Relaxed surfaces of ScZr3N4 (Pm-3m)

Miller indices refer to the conventional cell with roughly a = 4.6 Å. A slab's termination, or an adsorbate's site, needn't be the most stable one. Unless it was free, the lattice is the bulk crystal's, which may come from another functional.

A (100) slab (12 N, 3 Sc and 9 Zr atoms), relaxed in r2SCAN with the first 8 atoms held:
24
Lattice="4.5628 0 0 0 4.5628 0 0 0 26.4071" pbc="T T F"
Sc 0 0 12.063
N 2.281 0 12.063
N 0 2.281 12.063
Zr 2.281 2.281 12.063
N 0 0 14.344
Zr 2.281 0 14.344
Zr 0 2.281 14.344
N 2.281 2.281 14.344
N 2.281 0 7.49
N 0 2.281 7.49
Sc 0 0 7.557
Zr 2.281 2.281 7.613
N 0 0 9.747
Zr 2.281 0 9.799
Zr 0 2.281 9.799
N 2.281 2.281 9.756
Sc 0 0 16.592
N 2.281 0 16.641
N 0 2.281 16.641
Zr 2.281 2.281 16.625
Zr 2.281 0 18.784
Zr 0 2.281 18.784
N 0 0 18.903
N 2.281 2.281 18.981

A (310) slab (32 N, 8 Sc and 24 Zr atoms), relaxed in r2SCAN with the first 20 atoms held:
64
Lattice="4.5628 0 0 0 14.4289 0 0 0 26.5431" pbc="T T F"
N 0 6.493 11.829
Zr 2.281 6.493 11.829
N 0 13.707 11.829
Zr 2.281 13.707 11.829
Zr 0 4.329 12.55
N 2.281 4.329 12.55
Sc 0 11.543 12.55
N 2.281 11.543 12.55
N 0 2.164 13.272
Zr 2.281 2.164 13.272
N 0 9.379 13.272
Zr 2.281 9.379 13.272
Zr 0 0 13.993
N 2.281 0 13.993
Sc 0 7.214 13.993
N 2.281 7.214 13.993
N 0 5.05 14.714
Zr 2.281 5.05 14.714
N 0 12.265 14.714
Zr 2.281 12.265 14.714
N 0 12.055 7.55
Zr 2.281 12.055 7.645
N 2.281 2.763 8.217
N 2.281 10.079 8.238
Sc 0 10.054 8.33
Zr 0 2.734 8.359
N 0 0.788 8.987
N 0 7.932 8.951
Zr 2.281 0.777 9.068
Zr 2.281 7.967 9.08
Zr 0 13.048 9.565
N 2.281 12.957 9.621
N 2.281 5.832 9.668
Sc 0 5.882 9.719
N 0 3.639 10.326
Zr 2.281 3.725 10.255
N 0 10.824 10.386
Zr 2.281 10.839 10.422
N 2.281 1.457 11.113
Zr 0 8.656 11.15
N 2.281 8.663 11.124
Sc 0 1.468 11.152
Sc 0 2.876 15.377
N 2.281 2.884 15.418
Zr 0 10.09 15.415
N 2.281 10.076 15.442
N 0 0.724 16.143
Zr 2.281 0.691 16.152
N 0 7.917 16.23
Zr 2.281 7.83 16.285
Zr 0 5.659 16.788
N 2.281 5.711 16.921
N 2.281 12.99 16.93
Sc 0 12.91 16.977
Zr 2.281 3.565 17.456
Zr 2.281 10.762 17.5
N 0 3.612 17.58
N 0 10.749 17.584
Zr 0 1.445 18.163
Sc 0 8.807 18.232
N 2.281 8.793 18.241
N 2.281 1.476 18.364
Zr 2.281 13.889 18.902
N 0 13.879 19.009

A (310) slab (32 N, 8 Sc and 24 Zr atoms), relaxed in r2SCAN with the first 24 atoms held:
64
Lattice="4.5628 0 0 0 14.4289 0 0 0 25.8217" pbc="T T F"
Sc 0 1.443 11.107
N 2.281 1.443 11.107
Zr 0 8.657 11.107
N 2.281 8.657 11.107
N 0 6.493 11.829
Zr 2.281 6.493 11.829
N 0 13.707 11.829
Zr 2.281 13.707 11.829
Zr 0 4.329 12.55
N 2.281 4.329 12.55
Sc 0 11.543 12.55
N 2.281 11.543 12.55
N 0 2.164 13.272
Zr 2.281 2.164 13.272
N 0 9.379 13.272
Zr 2.281 9.379 13.272
Zr 0 0 13.993
N 2.281 0 13.993
Sc 0 7.214 13.993
N 2.281 7.214 13.993
N 0 5.05 14.714
Zr 2.281 5.05 14.714
N 0 12.265 14.714
Zr 2.281 12.265 14.714
N 0 4.909 7.519
N 0 12.089 7.527
Zr 2.281 4.881 7.623
Zr 2.281 12.08 7.625
N 2.281 2.873 8.155
N 2.281 10.105 8.226
Sc 0 10.089 8.313
Zr 0 2.905 8.357
N 0 0.765 8.984
Zr 2.281 0.824 9.035
N 0 8.003 8.96
Zr 2.281 8.037 9.032
Sc 0 5.872 9.523
Zr 0 13.065 9.531
N 2.281 5.805 9.595
N 2.281 13.006 9.599
N 0 3.625 10.397
Zr 2.281 3.647 10.376
N 0 10.841 10.38
Zr 2.281 10.857 10.415
Sc 0 2.844 15.398
N 2.281 2.872 15.433
Zr 0 10.081 15.417
N 2.281 10.078 15.446
N 0 0.705 16.224
N 0 7.93 16.237
Zr 2.281 0.628 16.282
Zr 2.281 7.848 16.31
Zr 0 5.684 16.776
Sc 0 12.902 16.799
N 2.281 5.754 16.917
N 2.281 12.95 16.86
Zr 2.281 3.6 17.442
Zr 2.281 10.821 17.473
N 0 3.586 17.578
N 0 10.829 17.609
Zr 0 1.618 18.186
Sc 0 8.854 18.237
N 2.281 1.597 18.332
N 2.281 8.836 18.256

A (110) slab (16 N, 4 Sc and 12 Zr atoms), relaxed in r2SCAN:
32
Lattice="4.5628 0 0 0 6.4528 0 0 0 27.9056" pbc="T T F"
N 0 4.807 7.614
Zr 2.281 4.816 7.734
N 2.281 3.297 9.113
N 2.281 6.406 9.066
Sc 0 3.278 9.157
Zr 0 6.35 9.172
Zr 2.281 1.603 10.609
N 0 1.633 10.711
N 0 4.844 10.733
Zr 2.281 4.857 10.809
Sc 0 0.026 12.328
Zr 0 3.228 12.334
N 2.281 3.203 12.333
N 2.281 0.029 12.35
N 0 1.625 13.94
Zr 2.281 1.621 13.939
Zr 2.281 4.847 13.966
N 0 4.851 13.966
Zr 0 0.002 15.572
Sc 0 3.253 15.577
N 2.281 3.256 15.556
N 2.281 6.43 15.572
Zr 2.281 1.63 17.096
N 0 1.618 17.172
N 0 4.859 17.194
Zr 2.281 4.83 17.297
Sc 0 0.052 18.749
Zr 0 3.123 18.734
N 2.281 0.071 18.793
N 2.281 3.18 18.839
Zr 2.281 1.589 20.172
N 0 1.58 20.292
